Relaxed structures from a DFT study of NH3 adsorbed on bare rutile GeO2(110)

They can include metastable forms and reference structures, such as a clean host or a free molecule. Learned potentials proposed many of the starting structures, and made any amorphous part.

A slab (Ge48H3NO96), relaxed in r2SCAN+rVV10 with the first 72 atoms held:
148
Lattice="10.6193 0 0 3.3333 10.0826 0 0 0 29" pbc="T T F"
O 6.471 0.84 5
O 8.796 2.521 5
O 11.121 4.201 5
O 2.828 5.881 5
O 5.153 7.562 5
O 7.479 9.242 5
Ge 5.308 0 6.067
Ge 7.633 1.681 6.067
Ge 9.959 3.361 6.067
Ge 12.284 5.041 6.067
Ge 3.99 6.722 6.067
Ge 6.316 8.402 6.067
O 8.778 0.096 6.162
O 4.163 1.584 6.163
O 11.103 1.776 6.162
O 6.489 3.264 6.163
O 2.809 3.457 6.162
O 8.814 4.944 6.163
O 5.135 5.137 6.162
O 11.139 6.625 6.163
O 7.46 6.818 6.162
O 2.846 8.305 6.163
O 9.786 8.498 6.162
O 5.171 9.986 6.163
Ge 10.618 0 6.459
Ge 2.324 1.68 6.459
Ge 4.649 3.361 6.459
Ge 6.975 5.041 6.459
Ge 9.3 6.722 6.459
Ge 11.626 8.402 6.459
O 6.47 0.84 7.44
O 8.796 2.52 7.44
O 11.121 4.2 7.44
O 2.827 5.881 7.44
O 5.153 7.561 7.44
O 7.478 9.242 7.44
O 10.617 0 8.256
O 2.323 1.68 8.256
O 4.649 3.361 8.256
O 6.974 5.041 8.256
O 9.299 6.722 8.256
O 11.625 8.402 8.256
Ge 6.47 0.84 9.282
Ge 8.795 2.52 9.282
Ge 11.121 4.2 9.282
Ge 2.827 5.881 9.282
Ge 5.152 7.561 9.282
Ge 7.478 9.242 9.282
O 8.347 0.692 9.391
O 4.593 0.988 9.39
O 10.672 2.372 9.391
O 6.918 2.668 9.39
O 2.378 4.053 9.391
O 9.244 4.349 9.39
O 4.704 5.733 9.391
O 11.569 6.029 9.39
O 7.029 7.413 9.391
O 3.276 7.71 9.39
O 9.355 9.094 9.391
O 5.601 9.39 9.39
Ge 1.161 0.84 9.512
Ge 3.486 2.52 9.512
Ge 5.811 4.201 9.512
Ge 8.137 5.881 9.512
Ge 10.462 7.562 9.512
Ge 12.788 9.242 9.512
O 10.617 -0.001 10.677
O 2.323 1.68 10.677
O 4.649 3.36 10.677
O 6.974 5.041 10.677
O 9.3 6.721 10.677
O 11.625 8.402 10.677
O 6.455 0.833 11.249
O 8.796 2.523 11.244
O 11.12 4.202 11.25
O 2.824 5.882 11.244
O 5.164 7.574 11.249
O 7.476 9.244 11.271
Ge 7.628 1.678 12.39
Ge 9.957 3.362 12.412
Ge 12.282 5.043 12.412
Ge 3.993 6.725 12.39
O 8.74 0.148 12.525
O 4.195 1.538 12.549
O 11.064 1.831 12.53
O 6.525 3.215 12.531
O 2.769 3.511 12.53
O 8.851 4.893 12.535
O 5.096 5.189 12.525
O 11.176 6.573 12.535
O 7.425 6.866 12.544
O 2.88 8.255 12.531
Ge 6.329 8.414 12.454
O 9.75 8.546 12.544
O 5.204 9.941 12.55
Ge 8.625 10.072 12.454
Ge 10.613 0.002 12.636
Ge 2.321 1.683 12.641
Ge 4.647 3.365 12.636
Ge 6.973 5.041 12.639
Ge 9.298 6.723 12.643
Ge 11.625 8.403 12.639
O 6.49 0.851 13.647
O 5.136 7.546 13.647
O 8.799 2.522 13.664
O 11.121 4.201 13.672
O 2.825 5.879 13.664
O 7.48 9.24 13.737
O 10.593 0.016 14.479
O 2.305 1.705 14.488
O 4.641 3.389 14.479
O 6.973 5.031 14.484
O 9.306 6.713 14.488
O 11.634 8.399 14.484
Ge 6.484 0.856 15.426
Ge 5.133 7.554 15.426
Ge 8.803 2.529 15.457
Ge 11.118 4.205 15.463
Ge 2.817 5.877 15.457
Ge 7.474 9.248 15.647
O 4.665 0.987 15.686
O 6.951 7.433 15.726
O 9.361 9.175 15.726
O 5.58 9.321 15.686
Ge 1.157 0.825 15.826
O 8.317 0.756 15.762
O 10.643 2.429 15.779
Ge 3.502 2.519 15.826
O 6.966 2.629 15.753
O 2.334 4.098 15.779
O 9.284 4.305 15.773
O 4.652 5.782 15.762
Ge 8.12 5.894 15.839
O 11.599 5.977 15.773
Ge 10.456 7.582 15.839
O 3.299 7.653 15.753
Ge 5.81 4.205 15.856
Ge 12.784 9.245 15.856
O 0 0.002 16.926
O 2.375 1.609 16.917
O 4.646 3.359 16.926
O 6.973 5.045 16.93
O 9.259 6.778 16.919
O 11.622 8.404 16.93
N 7.384 9.374 17.67
H 3.455 0.11 17.856
H 6.979 8.537 18.08
H 8.304 9.502 18.08
